Relaxed structures: amorphous SiO2/HfO2 with an oxide layer of 50% Ge and 50% Po

Each slab has the added oxide between SiO2 below and HfO2 above. Learned potentials melted, quenched and relaxed it. DFT then relaxed only its middle, for up to 12 steps.

A slab (Ge4Hf24O112Po4Si24), relaxed in r2SCAN:
168
Lattice="10.5 0 0 0 10.5 0 0 0 29" pbc="T T F"
O 3.696 0.195 5.074
O 1.957 2.213 5.112
O 0.95 10.071 5.161
O 6.264 9.827 5.275
O 7.103 7.134 5.448
Si 2.177 0.62 5.535
O 6.562 4.452 5.543
O 9.173 5.46 5.538
O 8.821 9.131 5.458
O 1.336 4.87 5.629
O 0.394 7.495 5.789
Si 5.102 0.3 5.931
O 3.919 3.954 5.887
Si 7.304 8.705 5.903
Si 10.387 9.056 5.945
Si 2.313 3.588 5.979
Si 7.601 5.665 5.985
O 5.554 1.892 6.051
Si 0.138 5.901 6.139
Si 5.445 3.518 6.345
O 2.238 0.575 7.143
O 4.855 10.169 7.415
O 2.057 3.175 7.526
O 6.982 8.707 7.516
O 10.259 9.547 7.488
O 7.612 5.646 7.607
O 0.058 5.784 7.754
O 5.776 3.847 7.935
Si 1.889 1.726 8.211
O 4.657 7.613 8.32
Si 5.565 8.991 8.281
O 0.335 1.472 8.607
Si 6.919 4.729 8.739
O 2.185 6.946 8.751
Si 10.296 10.442 8.817
Si 0.952 5.936 9.063
O 2.919 1.418 9.39
O 8.034 3.784 9.43
Si 3.655 6.949 9.442
O 8.821 0.185 9.501
O 1.554 4.487 9.546
O 5.766 9.474 9.792
O 6.512 5.81 9.895
O 0.736 9.727 9.947
O 3.886 5.403 9.979
O 0.107 6.445 10.363
Si 2.725 4.5 10.691
O 3.631 7.794 10.832
Si 8.549 0.633 11.04
Si 3.245 1.482 10.963
Si 8.459 3.709 10.994
O 3.239 3.08 11.238
O 4.716 0.886 11.274
O 9.979 4.116 11.312
Si 5.709 10.098 11.279
O 8.248 2.172 11.374
Si 6.872 6.068 11.486
Si 0.832 10.093 11.54
O 7.251 10.409 11.65
Si 0.308 5.466 11.671
O 2.098 0.612 11.756
O 7.918 7.233 11.84
O 9.885 0.296 11.899
O 7.484 4.608 11.93
O 1.909 5.242 11.899
O 5.455 6.398 12.217
Si 4.421 7.642 12.257
O 5.196 9.059 12.401
O 0.825 8.81 12.531
O 10.204 6.196 13.002
Po 9.403 8.137 13.255
O 3.423 7.498 13.518
O 0.335 3.776 13.916
O 5.872 3.178 14.005
O 3.018 3.57 14.039
Po 7.733 2.32 14.434
O 6.77 0.56 14.579
Ge 1.626 2.888 14.843
Ge 4.537 3.742 14.938
O 1.786 1.172 14.965
Ge 3.462 6.669 15.076
O 9.867 7.574 15.09
O 4.712 5.5 15.155
O 9.47 1.036 15.275
Po 10.477 5.34 15.272
O 1.799 6.175 15.404
Po 2.78 9.951 15.547
O 4.575 0.217 15.752
O 7.798 3.356 16.14
O 3.849 8.001 16.165
O 7.226 8.76 16.157
Ge 6.33 10.278 16.151
O 0.896 3.595 16.311
O 4.102 3.011 16.412
Si 9.159 0.686 16.782
O 7.555 0.804 17.083
O 2.272 9.766 17.555
O 9.61 9.805 17.58
O 9.675 1.769 17.943
O 5.711 9.766 17.912
O 5.877 4.482 18.037
O 9.422 4.405 18.066
O 9.383 7.269 18.091
Hf 7.582 8.386 18.147
O 2.34 1.98 18.207
Hf 7.497 3.28 18.198
O 2.395 4.518 18.172
O 5.865 7.239 18.167
O 2.287 7.306 18.232
O 5.792 2.024 18.317
Hf 4.13 8.349 18.321
Hf 0.713 3.339 18.424
Hf 4.102 3.272 18.393
Hf 0.588 8.415 18.411
Hf 2.377 0.643 19.631
Hf 5.862 0.565 19.587
Hf 5.907 5.792 19.627
Hf 9.332 5.796 19.617
O 7.707 9.866 19.577
Hf 9.375 0.604 19.684
Hf 2.394 5.832 19.673
O 0.642 9.922 19.723
O 4.004 9.902 19.663
O 7.627 4.635 19.811
O 0.618 4.732 19.931
O 4.159 4.711 19.922
O 7.746 1.92 19.983
O 7.637 7.174 20.031
O 4.074 1.91 20.118
O 0.554 1.974 20.099
O 4.118 7.229 20.051
O 0.548 7.258 20.084
O 2.361 0.809 21.745
O 5.866 0.809 21.745
O 9.364 0.808 21.746
O 2.369 6.059 21.745
O 5.87 6.059 21.742
O 9.366 6.058 21.744
O 2.369 3.336 21.945
O 5.871 3.337 21.942
O 9.369 3.337 21.943
O 2.368 8.588 21.939
O 5.867 8.587 21.937
O 9.369 8.586 21.94
Hf 0.618 2.225 22.231
Hf 4.121 2.226 22.23
Hf 7.619 2.224 22.231
Hf 0.619 7.475 22.227
Hf 4.117 7.475 22.225
Hf 7.618 7.475 22.224
Hf 2.37 4.81 23.332
Hf 5.871 4.814 23.33
Hf 9.369 4.81 23.331
Hf 2.367 10.062 23.33
Hf 5.867 10.059 23.329
Hf 9.366 10.061 23.33
O 0.615 0.856 23.704
O 4.115 0.857 23.701
O 7.616 0.857 23.706
O 0.619 6.106 23.7
O 4.121 6.107 23.699
O 7.618 6.11 23.703
O 7.615 8.916 23.749
O 0.618 3.664 23.759
O 4.122 3.667 23.756
O 7.619 3.667 23.756
O 0.617 8.915 23.752
O 4.118 8.915 23.753

A slab (Ge4Hf24O112Po4Si24), relaxed in r2SCAN:
168
Lattice="10.5 0 0 0 10.5 0 0 0 29" pbc="T T F"
O 8.274 3.358 5.1
O 6.327 1.685 5.182
O 5.627 4.313 5.416
O 10.084 5.055 5.51
O 4.597 10.316 5.542
O 1.891 0.118 5.641
Si 6.782 3.162 5.672
O 0.167 2.249 5.815
O 9.786 10.264 5.941
Si 9.652 3.538 5.956
O 1.067 7.062 5.962
O 9.02 7.674 5.982
O 7.184 9.766 6.044
Si 5.993 0.391 6.109
O 3.271 8.268 6.181
Si 0.534 0.724 6.344
O 3.303 5.57 6.257
Si 10.114 6.482 6.32
Si 3.222 9.884 6.262
Si 8.67 9.215 6.472
Si 4.653 4.762 6.681
Si 2.508 6.942 6.674
O 6.888 3.154 7.3
O 4.352 3.371 7.518
O 9.363 3.619 7.539
O 5.704 0.952 7.633
O 5.41 5.811 7.647
O 3.261 10.345 7.814
O 9.987 6.098 7.912
O 0.81 0.624 7.973
Si 5.638 2.513 8.106
O 8.748 9.251 8.094
O 2.224 7.022 8.266
Si 9.175 4.836 8.578
O 6.569 7.898 8.592
O 7.698 5.417 8.842
Si 6.348 6.304 8.847
Si 2.168 0.381 8.863
O 2.564 1.95 9.334
Si 7.718 8.846 9.262
O 2.968 4.807 9.555
O 5.848 2.589 9.688
Si 2.372 6.357 9.746
O 9.792 4.166 9.858
Si 2.68 3.313 10.213
O 2.125 9.943 10.156
O 7.378 10.197 10.162
O 5.687 6.067 10.334
O 0.974 6.081 10.536
O 3.159 7.514 10.59
O 8.274 8.072 10.616
Si 0.274 4.689 10.992
Si 5.454 2.719 11.243
O 1.383 3.52 11.166
O 3.867 3.022 11.288
Si 2.766 8.944 11.297
Si 7.971 9.434 11.528
O 6.216 3.994 11.901
Si 5.813 5.633 11.909
O 4.117 9.693 11.91
O 5.703 1.367 12.114
O 9.737 4.885 12.186
O 9.31 9.94 12.237
O 1.68 8.702 12.438
O 6.707 9.448 12.594
O 4.357 5.697 12.698
Si 5.348 10.367 12.733
O 6.831 6.462 12.8
O 9.216 7.26 13.41
Si 9.858 5.789 13.502
O 0.914 0.664 13.634
Po 2.768 2.094 13.736
Po 0.118 9.289 13.731
O 0.919 5.944 13.853
O 1.078 3.126 13.994
O 4.965 0.181 14.305
Po 7.911 3.215 14.308
Si 4.175 5.285 14.274
O 3.895 3.71 14.422
Hf 7.444 7.441 14.525
O 9.04 4.916 14.643
O 9.035 1.607 14.662
O 5.633 5.547 14.983
O 8.507 9.197 14.954
Ge 0.457 1.726 15.184
O 3.16 6.165 15.19
O 5.768 8.325 15.161
O 2.38 1.563 15.606
Po 1.274 5.603 15.834
Ge 5.56 9.886 15.858
O 10.467 0.124 15.992
O 7.049 3.218 16.033
O 0.161 7.316 16.075
O 0.033 2.997 16.332
O 7.599 6.539 16.34
Ge 8.694 10.448 16.264
O 6.937 0.334 16.373
Ge 6.046 5.856 16.668
O 4.684 9.693 17.412
O 8.757 1.409 17.744
O 5.671 4.484 17.748
O 5.039 6.877 17.675
O 8.963 9.313 17.718
O 1.971 6.75 17.79
O 1.855 4.116 17.945
O 5.155 1.858 17.977
Hf 0.143 8.117 17.951
O 1.798 9.269 17.989
O 1.673 1.589 18.113
Hf 7.042 2.752 18.091
O 8.727 4.03 18.102
Hf 10.405 2.708 18.293
Hf 3.504 8.053 18.262
Hf 3.35 2.64 18.358
O 10.334 6.487 19.116
Hf 5.306 0.194 19.421
Hf 1.795 5.413 19.439
Hf 8.64 10.493 19.443
Hf 1.641 0.142 19.505
Hf 8.667 5.373 19.546
Hf 5.363 5.561 19.544
O 7.084 6.517 19.474
O 7.031 1.32 19.57
O 10.355 1.205 19.744
O 3.538 6.58 19.748
O 3.477 1.227 19.788
O 0.098 4.048 19.938
O 3.572 4.008 19.857
O 6.902 3.97 19.923
O 3.648 9.231 19.881
O 10.489 9.173 19.881
O 6.911 9.373 19.898
O 1.757 5.139 21.575
O 5.259 5.144 21.576
O 8.75 5.144 21.577
O 1.757 10.388 21.57
O 5.258 10.392 21.572
O 8.749 10.393 21.571
O 1.76 2.613 21.766
O 5.262 2.615 21.771
O 8.76 2.617 21.769
O 1.76 7.862 21.768
O 5.26 7.865 21.772
O 8.758 7.865 21.769
Hf 0.01 3.728 22.057
Hf 3.51 3.729 22.057
Hf 7.01 3.733 22.06
Hf 0.01 8.977 22.053
Hf 3.511 8.977 22.054
Hf 7.009 8.982 22.057
Hf 1.76 1.141 23.153
Hf 5.261 1.142 23.157
Hf 8.759 1.143 23.155
Hf 1.76 6.392 23.158
Hf 5.261 6.393 23.161
Hf 8.758 6.394 23.16
O 0.009 5.098 23.528
O 3.51 5.097 23.531
O 7.008 5.1 23.539
O 0.007 10.347 23.523
O 3.509 10.347 23.526
O 7.008 10.349 23.533
O 0.011 2.288 23.582
O 3.509 2.288 23.583
O 7.011 2.29 23.584
O 0.011 7.54 23.583
O 3.509 7.54 23.585
O 7.011 7.541 23.586

A slab (Ge4Hf24O112Po4Si24), relaxed in r2SCAN:
168
Lattice="10.5 0 0 0 10.5 0 0 0 30" pbc="T T F"
O 10.432 10.447 5.262
O 2.629 0.649 5.363
O 0.204 5.222 5.36
O 7.85 9.579 5.386
O 0.784 2.546 5.541
O 2.8 4.302 5.48
O 5.471 4.987 5.592
O 8.093 5.905 5.551
O 6.049 7.687 5.745
O 9.876 7.841 5.714
Si 1.084 0.961 5.844
O 5.212 10.276 5.759
Si 1.238 4.073 5.941
Si 9.383 9.387 5.955
O 4.524 2.376 6.075
Si 6.55 6.152 6.058
Si 9.622 6.257 6.061
Si 6.425 9.243 6.143
Si 4.026 0.804 6.232
Si 4.257 4.004 6.175
O 1.032 0.646 7.431
O 1.184 4.244 7.553
O 9.28 9.691 7.561
O 4.113 4.438 7.732
O 6.723 6.075 7.653
O 9.85 6.064 7.679
O 6.734 9.429 7.745
O 3.598 0.367 7.765
Si 8.024 10.09 8.509
Si 2.177 0.593 8.554
O 7.815 1.216 8.599
Si 0.467 5.274 8.573
O 5.628 2.714 8.879
O 7.844 4.026 8.854
Si 7.127 5.492 9.085
Si 4.684 4.056 9.178
O 1.654 6.15 9.24
Si 7.218 2.568 9.298
O 1.986 9.724 9.451
O 2.26 1.789 9.631
O 10.286 4.432 9.774
O 5.71 5.146 9.8
O 8.127 9.33 9.92
O 7.891 6.616 9.996
O 3.359 4.217 10.12
Si 2.513 5.564 10.502
O 5.83 8.118 10.569
Si 7.446 8.056 10.666
O 7.532 2.44 10.891
O 3.567 6.657 10.945
Si 2.127 9.446 11.043
Si 2.061 1.808 11.257
Si 0.149 4.14 11.323
Si 4.561 7.786 11.52
O 1.11 8.257 11.505
O 3.638 9.115 11.548
O 0.748 2.674 11.566
O 1.382 5.187 11.648
O 1.732 0.323 11.789
O 3.38 2.362 12.012
Si 7.808 3.348 12.206
O 9.263 4.117 12.174
O 7.878 8.276 12.208
O 6.675 4.48 12.361
O 5.132 7.221 12.926
Ge 0.813 7.756 13.152
O 9.9 6.621 13.262
O 7.729 2.437 13.549
Si 3.743 2.865 13.505
O 3.932 4.497 13.637
Hf 5.774 5.549 13.729
Ge 8.655 7.99 13.723
O 2.26 7.272 13.932
O 5.097 2.107 13.96
O 10.268 8.943 13.953
O 7.63 6.446 14.332
O 2.487 2.451 14.448
O 1.138 4.822 14.649
Si 6.531 2.359 14.689
Po 9.287 5.38 15.149
O 8.22 8.829 15.222
O 6.442 3.932 15.275
Hf 2.819 5.932 15.264
Si 1.538 3.384 15.361
O 4.819 5.931 15.547
O 0.143 2.683 15.636
O 4.344 9.505 15.723
O 6.97 1.288 15.781
O 1.374 9.853 15.891
O 10.141 6.897 16.051
Po 6.286 9.049 16.377
O 2.546 4.103 16.486
Hf 10.122 8.951 16.455
Ge 2.828 9.2 16.471
O 2.725 7.411 16.667
Po 8.97 2.283 16.901
O 8.061 5.289 16.998
O 9.342 0.304 17.149
Hf 5.844 4.999 17.063
O 6.181 7.192 17.331
O 5.114 3.172 17.874
O 8.5 8.591 17.932
O 0.663 8.398 18.081
O 2.565 1.974 18.253
O 10.358 2.652 18.323
O 4.08 5.596 18.298
O 3.089 9.559 18.275
O 6.188 9.808 18.28
O 7.609 1.804 18.566
Hf 2.866 3.949 18.625
O 1.404 5.446 18.584
Hf 7.926 6.761 18.575
Hf 2.152 7.358 18.794
Hf 8.247 10.399 18.986
O 6.596 5.132 19.084
Ge 2.878 0.586 19.187
Po 5.829 2.497 19.683
O 4.52 0.725 19.884
O 9.251 6.452 19.902
O 4.032 7.671 19.919
Hf 5.392 9.165 20.069
O 9.58 0.443 20.233
Hf 0.157 2.084 20.215
Hf 5.092 5.919 20.154
O 6.665 7.524 20.159
O 4.336 3.954 20.285
Hf 0.221 5.257 20.316
O 1.779 0.495 20.515
O 1.751 3.647 20.452
O 6.945 0.064 20.584
O 1.502 7.038 20.62
O 9.592 3.648 20.709
O 5.688 5.848 22.139
O 5.666 9.044 22.089
O 0.559 1.954 22.326
O 0.595 5.452 22.302
O 3.019 9.05 22.336
O 5.83 2.085 22.393
O 3.096 5.588 22.395
O 0.574 9.001 22.394
O 3.036 1.932 22.481
Hf 7.022 0.245 22.629
Hf 2.196 3.796 22.623
Hf 1.989 7.251 22.641
Hf 1.907 0.247 22.705
O 8.291 5.289 22.685
Hf 7.232 7.115 22.812
O 8.267 9.141 22.856
O 8.341 1.657 23.281
Hf 7.143 3.594 23.771
Hf 4.506 9.023 23.75
Hf 9.87 5.474 23.869
Hf 4.625 5.724 23.904
Hf 9.928 8.816 23.907
Hf 4.558 1.837 24.003
Hf 10.103 2.137 24.002
O 0.866 3.8 24.148
O 3.782 3.801 24.073
O 5.801 0.06 24.198
O 0.676 7.226 24.211
O 3.362 7.341 24.239
O 5.854 7.553 24.186
O 3.251 0.183 24.312
O 8.736 7.167 24.33
O 0.274 0.211 24.355
O 8.953 3.746 24.711
O 6.314 5.08 24.69
O 6.083 2.527 25.01

A slab (Ge4Hf24O112Po4Si24), relaxed in r2SCAN:
168
Lattice="10.5 0 0 0 10.5 0 0 0 29" pbc="T T F"
O 8.019 7.15 5.116
O 6.321 9.27 5.222
O 5.318 6.712 5.368
O 4.869 4.063 5.509
O 8.17 0.663 5.572
O 5.598 1.404 5.743
Si 6.573 7.713 5.694
O 0.346 6.641 5.763
O 3.066 2.214 5.921
Si 6.651 0.181 6.008
O 2.818 5.676 6.015
Si 4.449 5.534 6.109
O 0.367 1.914 6.16
Si 4.62 2.615 6.241
Si 9.285 6.987 6.155
O 8.524 3.012 6.341
Si 9.27 1.555 6.437
O 1.88 10.378 6.487
Si 1.857 1.486 6.718
Si 1.638 6.504 6.765
O 9.398 8.479 6.807
O 8.886 5.684 7.037
O 2.342 7.92 7.085
O 6.735 7.722 7.314
Si 8.494 4.187 7.453
O 6.513 10.289 7.606
O 4.791 5.529 7.704
Si 1.972 9.331 7.72
O 9.37 0.597 7.76
O 4.869 2.918 7.843
Si 9.541 9.507 8.063
O 7.057 4.287 8.154
O 1.124 5.967 8.232
O 2.27 1.735 8.306
Si 6.81 8.898 8.424
O 9.59 3.572 8.481
Si 5.484 4.293 8.498
O 0.569 9.319 8.556
O 3.149 9.835 8.712
O 8.328 9.036 9.047
Si 2.804 0.748 9.498
O 5.807 8.598 9.632
Si 1.563 5.69 9.744
O 3.137 5.843 9.944
Si 10.095 3.625 10.012
O 4.186 1.238 10.146
O 1.114 4.189 10.062
O 5.397 4.614 10.085
O 10.248 2.191 10.743
O 9.101 4.726 10.675
O 0.855 6.722 10.72
O 1.786 0.642 10.783
Si 4.322 5.488 10.955
Si 5.645 8.387 11.229
O 4.923 6.927 11.468
O 8.325 0.3 11.562
Si 4.816 0.916 11.602
O 6.217 1.689 11.575
O 9.989 8.595 11.66
Si 0.858 1.577 11.757
O 4.96 9.772 11.802
O 7.121 8.152 11.905
O 3.853 4.448 12.111
Si 0.227 7.22 12.094
Ge 8.473 9.211 12.222
O 8.371 2.928 12.345
Si 7.597 1.519 12.397
O 1.685 2.829 12.417
Po 8.094 4.923 12.428
O 3.964 1.721 12.739
O 9.683 6.217 12.812
Si 3.203 3.16 12.915
O 0.242 0.772 13.049
O 1.437 7.42 13.163
O 7.448 1.069 13.909
O 8.772 9.287 13.964
O 3.146 3.689 14.447
O 8.736 4.549 14.38
O 4.661 6.736 14.417
O 3.239 9.035 14.351
Ge 10.125 10.366 14.417
Si 1.895 8.143 14.542
O 6.219 4.145 14.677
O 6.099 9.162 14.741
O 0.757 9.201 14.975
Ge 4.649 8.371 15.128
Po 0.413 4.565 15.549
Po 4.563 5.02 15.499
Hf 7.231 0.05 15.607
O 2.097 7.064 15.75
O 10.128 2.798 15.805
Ge 7.627 4.697 15.785
O 9.366 0.408 15.9
O 5.958 1.391 16.089
O 6.508 6.014 16.329
O 9.335 5.472 16.518
O 4.446 8.466 16.923
O 7.611 3.591 17.2
O 1.49 4.04 17.288
O 7.469 8.994 17.277
Po 9.614 7.731 17.355
Hf 9.555 1.997 17.562
O 4.333 3.473 17.593
O 1.032 8.922 17.589
O 7.803 1.009 17.784
O 0.916 1.208 17.795
O 4.277 6.176 17.783
O 4.186 0.965 17.884
Hf 5.967 2.144 17.9
Hf 2.535 7.432 17.866
Hf 6.103 7.359 17.933
O 0.693 6.474 17.965
Hf 2.638 2.284 18.107
O 8.008 6.66 18.276
O 9.663 3.552 18.87
O 9.514 8.819 19.112
Hf 7.965 4.826 19.212
Hf 0.835 4.869 19.242
Hf 7.777 10.022 19.175
Hf 0.855 10.129 19.177
Hf 4.387 4.77 19.259
O 2.793 8.83 19.291
O 5.98 8.853 19.342
Hf 4.342 10.066 19.302
O 6.199 3.66 19.367
O 9.587 0.77 19.606
O 2.586 3.566 19.577
O 2.573 6.111 19.632
O 2.541 0.861 19.731
O 6.094 0.878 19.66
O 6.032 6.13 19.657
O 9.648 5.849 19.865
O 0.845 4.92 21.358
O 4.34 4.921 21.361
O 7.849 4.924 21.361
O 0.84 10.171 21.353
O 4.35 10.172 21.354
O 7.844 10.173 21.354
O 0.849 2.199 21.542
O 4.343 2.2 21.547
O 7.846 2.199 21.547
O 4.345 7.447 21.549
O 7.843 7.448 21.549
O 0.846 7.445 21.551
Hf 2.595 1.082 21.832
Hf 6.094 1.082 21.835
Hf 9.596 1.08 21.834
Hf 2.595 6.328 21.844
Hf 6.094 6.332 21.841
Hf 9.594 6.329 21.844
Hf 0.847 3.664 22.94
Hf 4.344 3.664 22.942
Hf 7.848 3.665 22.94
Hf 0.845 8.915 22.938
Hf 4.346 8.916 22.938
Hf 7.845 8.919 22.939
O 2.59 4.955 23.317
O 6.095 4.958 23.312
O 9.599 4.957 23.318
O 2.592 10.206 23.3
O 6.097 10.211 23.31
O 9.594 10.209 23.309
O 2.595 2.512 23.367
O 6.094 2.518 23.363
O 9.598 2.515 23.36
O 2.597 7.765 23.37
O 6.093 7.768 23.367
O 9.593 7.768 23.366

A slab (Ge4Hf24O112Po4Si24), relaxed in r2SCAN:
168
Lattice="10.5 0 0 0 10.5 0 0 0 30" pbc="T T F"
O 5.676 0.878 5.424
O 5.989 3.707 5.556
O 4.788 8.552 5.64
O 7.83 5.786 5.832
O 5.156 6.067 6.187
Si 5.198 10.013 6.243
Si 5.959 2.256 6.306
Si 6.423 5.077 6.332
O -0.001 6.681 6.279
O 2.629 6.923 6.319
Si 4.192 7.309 6.546
O 2.158 2.069 6.7
O 1.403 4.589 6.696
Si 8.938 6.659 6.686
O 8.448 8.192 6.679
O 8.978 0.225 6.914
O 7.445 2.252 6.929
O 3.774 10.405 6.912
Si 1.363 6.176 7.019
O 10.113 2.678 7.222
O 6.44 9.789 7.264
O 4.737 2.256 7.406
Si 1.163 3.161 7.382
Si 3.377 1.341 7.496
Si 8.837 1.728 7.527
Si 8.029 9.513 7.472
O 6.666 4.734 7.926
O 4.245 7.67 8.144
O 8.926 6.031 8.197
O 1.363 6.406 8.647
O 6.693 7.176 8.767
O 1.645 3.34 8.938
Si 7.486 5.762 8.88
O 2.813 1.052 8.993
O 8.643 1.626 9.134
O 8.263 9.516 9.082
Si 5.213 7.354 9.384
O 1.93 8.865 9.547
O 0.116 0.044 9.942
Si 9.028 0.227 9.899
O 4.839 5.871 9.94
Si 1.467 7.394 9.921
Ge 1.895 0.126 10.153
O 7.742 5.089 10.3
Si 1.754 3.307 10.546
O 4.995 8.455 10.538
O 3.22 3.967 10.914
O 2.502 6.564 10.93
O 0.131 7.286 10.898
Si 3.735 5.483 11.041
O 1.511 1.8 11.126
O 0.652 4.254 11.272
O 8.58 0.335 11.508
O 3.008 10.197 11.467
Si 8.051 4.546 11.777
Si 4.299 9.306 11.753
O 8.783 3.099 11.885
O 5.55 10.248 12.225
O 6.595 4.338 12.454
O 8.908 5.735 12.524
O 4.335 5.789 12.492
Po 0.459 6.001 12.461
Po 9.853 1.56 12.662
O 3.912 8.303 12.979
Po 7.974 8.756 13.243
O 6.256 1.944 13.518
Si 4.635 6.976 13.54
Si 5.74 0.434 13.693
Si 6.181 3.525 13.785
O 6.208 7.327 13.772
O 0.993 7.63 13.844
O 9.838 9.805 13.769
O 4.708 3.858 14.287
O 6.978 10.075 14.36
O 4.372 0.282 14.478
O 8.939 1.754 14.471
O 10.127 4.162 14.797
O 8.508 7.668 14.805
Ge 0.606 9.005 14.813
O 7.265 4.044 14.909
O 2.239 4.391 14.856
O 4.112 6.346 14.956
O 1.766 10.274 15.224
Si 3.784 4.755 15.265
Ge 8.744 3.212 15.429
Si 0.91 4.436 15.794
Ge 3.396 0.073 15.919
Po 7.085 6.741 15.993
O 0.909 5.947 16.39
O 0.051 8.411 16.42
O 8.858 5.985 16.595
O 3.744 1.546 16.771
O 4.108 4.425 16.782
Si 10.199 6.878 16.895
O 3.945 9.215 16.858
O 0.771 3.379 16.963
O 8.387 2.867 17.07
O 7.266 8.263 17.228
Hf 3.877 2.976 18.154
O 6.502 5.27 18.491
O 10.19 7.051 18.51
O 2.16 2.077 18.716
O 5.798 2.598 18.713
Hf 7.591 3.611 18.752
Hf 4.058 9.074 18.845
O 5.857 10.285 18.817
O 2.467 4.59 18.927
O 2.201 10.036 18.864
Hf 0.77 3.516 18.98
O 9.453 4.492 18.979
O 9.353 9.699 19.029
Hf 7.369 8.889 19.122
O 2.656 7.582 19.215
Hf 0.744 8.678 19.34
O 5.509 7.797 19.486
O 7.826 2.006 20.066
O 7.895 7.284 20.226
Hf 2.332 0.933 20.343
Hf 5.826 1.14 20.282
O 0.316 1.999 20.284
O 4.033 2.1 20.334
Hf 6.081 6.05 20.279
Hf 9.48 6.012 20.345
Hf 9.317 0.692 20.436
Hf 2.388 5.974 20.366
O 4.067 10.084 20.748
O 0.71 4.75 20.816
O 7.653 4.761 20.826
O 4.246 5.268 20.801
O 0.604 7.292 20.769
O 0.645 10.03 20.895
O 7.52 10.088 20.871
O 2.395 0.751 22.492
O 5.895 0.754 22.492
O 9.388 0.755 22.493
O 2.396 6 22.491
O 5.894 6.004 22.491
O 9.387 6.005 22.491
O 2.4 3.475 22.683
O 5.9 3.477 22.689
O 9.399 3.479 22.689
O 2.401 8.725 22.684
O 5.901 8.728 22.689
O 9.398 8.729 22.689
Hf 0.65 4.591 22.975
Hf 4.149 4.592 22.975
Hf 7.648 4.595 22.978
Hf 0.65 9.841 22.976
Hf 4.151 9.842 22.977
Hf 7.648 9.845 22.98
Hf 2.4 2.006 24.075
Hf 5.899 2.007 24.078
Hf 9.399 2.008 24.078
Hf 2.4 7.255 24.074
Hf 5.9 7.255 24.077
Hf 9.399 7.258 24.077
O 0.646 0.712 24.445
O 4.15 0.712 24.448
O 0.646 5.962 24.443
O 4.149 5.961 24.447
O 7.645 0.715 24.453
O 0.652 3.153 24.502
O 4.147 3.154 24.502
O 7.651 3.157 24.504
O 7.644 5.965 24.45
O 0.652 8.403 24.501
O 4.149 8.403 24.503
O 7.651 8.406 24.504
